Relaxed structures from a DFT study of interstitial O in amorphous In-Ga oxide (In:Ga = 2:1)

They can include metastable forms and reference structures, such as a clean host or a free molecule. Learned potentials proposed many of the starting structures, and made any amorphous part.

A periodic cell (Ga24In48O109, charge -2), relaxed in HSE06:
181
Lattice="13.2815 0 0 0 13.2815 0 0 0 13.2815" pbc="T T T"
O 10.072 8.46 0.131
O 12.737 9.156 0.098
O 5.597 3.842 0.158
O 8.398 4.912 0.188
Ga 7.004 12.018 0.165
O 8.748 12.652 0.202
O 3.284 0.718 0.322
In 8.637 1.445 0.255
Ga 1.815 1.841 0.315
In 10.02 6.292 0.282
In 0.055 11.117 0.31
In 3.501 12.041 0.425
In 4.99 1.883 0.599
Ga 12.641 4.216 0.626
In 3.114 5.086 0.575
O 7.014 7.647 0.589
O 0.105 2.5 0.691
O 4.407 6.727 0.741
In 12.143 0.752 0.796
In 3.25 8.723 0.782
O 2.154 10.654 1.039
O 11.52 12.04 1.135
O 2.95 3.081 1.203
O 5.417 12.067 1.15
O 10.425 1.726 1.341
Ga 7.063 4.286 1.271
O 12.221 6.81 1.371
In 8.491 8.751 1.569
O 7.641 10.695 1.608
O 7.708 2.591 1.771
In 11.753 8.777 1.941
O 4.856 9.23 1.91
In 9.601 11.739 1.952
O 11.752 4.331 2.213
O 9.658 6.877 2.29
In 5.667 7.328 2.385
O 2.608 5.277 2.531
O 2.121 8.263 2.519
O 13.097 10.431 2.471
O 5.189 1.485 2.616
O 6.71 5.448 2.646
O 13.045 0.43 2.719
O 10.049 9.753 2.728
In 5.787 10.84 2.816
In 10.461 2.902 3.036
Ga 2.745 3.402 3.127
In 1.827 10.306 3.188
O 8.696 13.107 3.171
In 7.166 1.258 3.358
O 2.372 1.482 3.372
In 11.437 6.006 3.378
O 7.294 8.226 3.406
Ga 12.589 12.046 3.35
Ga 2.663 6.824 3.502
O 3.64 11.456 3.658
In 3.978 0.226 3.756
In 8.308 6.329 3.799
Ga 0.565 1.629 3.966
O 1.089 3.53 3.987
O 9.646 4.7 4.036
O 11.95 7.993 3.988
O 4.432 6.949 4.053
O 6.157 12.698 4.058
O 10.973 11.767 4.214
O 12.005 2.279 4.269
O 4.07 3.819 4.405
O 0.835 11.938 4.401
O 9.239 2.027 4.514
O 1.469 6.471 4.848
O 5.837 10.116 4.8
O 6.714 2.567 4.91
In 10.702 9.61 4.854
In 9.71 0.017 4.96
Ga 7.395 8.948 5.186
O 2.003 9.561 5.167
Ga 0.819 4.77 5.274
O 12.324 5.33 5.265
In 5.102 5.478 5.34
O 9.065 7.813 5.297
Ga 4.977 2.567 5.405
In 8.404 3.668 5.499
O 7.211 5.497 5.526
O 8.222 10.63 5.512
In 0.293 8.027 5.588
Ga 6.724 11.812 5.555
O 4.33 0.916 5.71
In 3.851 10.604 5.711
O 0.478 1.308 5.873
O 12.694 9.87 5.866
Ga 12.026 1.977 6.03
Ga 0.851 10.974 5.963
O 10.943 0.592 6.507
O 8.187 12.888 6.529
O 6.849 8.224 6.819
O 2.3 11.797 6.833
O 5.037 3.671 6.893
Ga 11.502 5.621 6.893
O 3.85 6.062 6.902
O 11.92 7.462 6.931
O 10.317 10.061 6.89
O 5.393 11.734 6.883
O 1.322 4.261 6.973
O 9.739 5.07 7.005
In 8.32 6.73 7.1
O 4.191 9.135 7.074
O 11.656 3.349 7.24
Ga 8.906 11.154 7.293
In 1.298 0.282 7.492
O 8.347 2.836 7.52
Ga 3.224 7.682 7.5
O 1.412 7.828 7.461
In 4.68 0.226 7.725
In 3.25 4.298 7.904
Ga 11.007 8.757 7.918
O 13.105 11.976 7.997
O 2.958 1.382 8.093
Ga 9.985 3.458 8.182
In 5.918 9.569 8.18
In 8.365 0.765 8.348
In 11.52 0.023 8.415
O 6.237 1.418 8.538
In 0.095 3.449 8.548
In 6.482 3.585 8.485
O 7.233 5.592 8.537
O 9.633 7.674 8.534
O 7.669 10.632 8.542
O 12.311 5.528 8.633
O 13.186 1.343 8.744
O 9.764 12.211 8.695
In 0.101 7.311 8.953
O 10.253 1.667 9.051
O 3.903 7.479 9.239
O 12.324 9.126 9.178
O 2.046 3.522 9.457
O 4.747 4.504 9.452
In 5.656 6.47 9.527
O 4.822 10.464 9.684
In 0.264 10.844 9.678
O 9.969 4.144 9.896
O 4.287 13.131 9.871
O 6.651 8.322 9.96
O 2.11 10.002 10.028
In 2.939 1.563 10.174
O 7.849 0.066 10.258
In 8.624 7.964 10.305
Ga 3.301 11.523 10.253
O 1.595 12.696 10.314
O 1.38 6.532 10.355
In 8.421 11.4 10.353
O 6.818 3.299 10.627
O 12.705 3.779 10.591
In 11.344 5.53 10.654
In 6.155 1.088 10.783
In 2.773 8.136 10.795
O 9.57 9.745 10.788
In 11.017 2.392 10.928
In 1.44 4.539 11.162
O 12.145 7.354 11.285
O 4.51 2.244 11.387
Ga 5.086 4.08 11.406
O 9.361 6.343 11.35
Ga 5.409 10.077 11.366
Ga 0.487 0.368 11.477
In 8.369 4.393 11.451
O 6.084 5.818 11.504
O 12.559 11.007 11.486
O 12.01 0.802 11.738
O 1.556 1.941 11.7
In 11.32 9.291 11.78
O 3.385 4.815 11.871
O 6.927 10.954 11.888
O 9.266 2.528 11.951
O 4.664 8.512 12.025
O 3.913 11.121 11.968
O 11.338 4.854 12.718
Ga 5.722 7.125 12.724
O 2.02 7.912 12.683
O 6.535 0.748 12.874
In 0.141 7.155 12.976
O 0.871 5.13 13.159
O 0.743 13.079 13.252
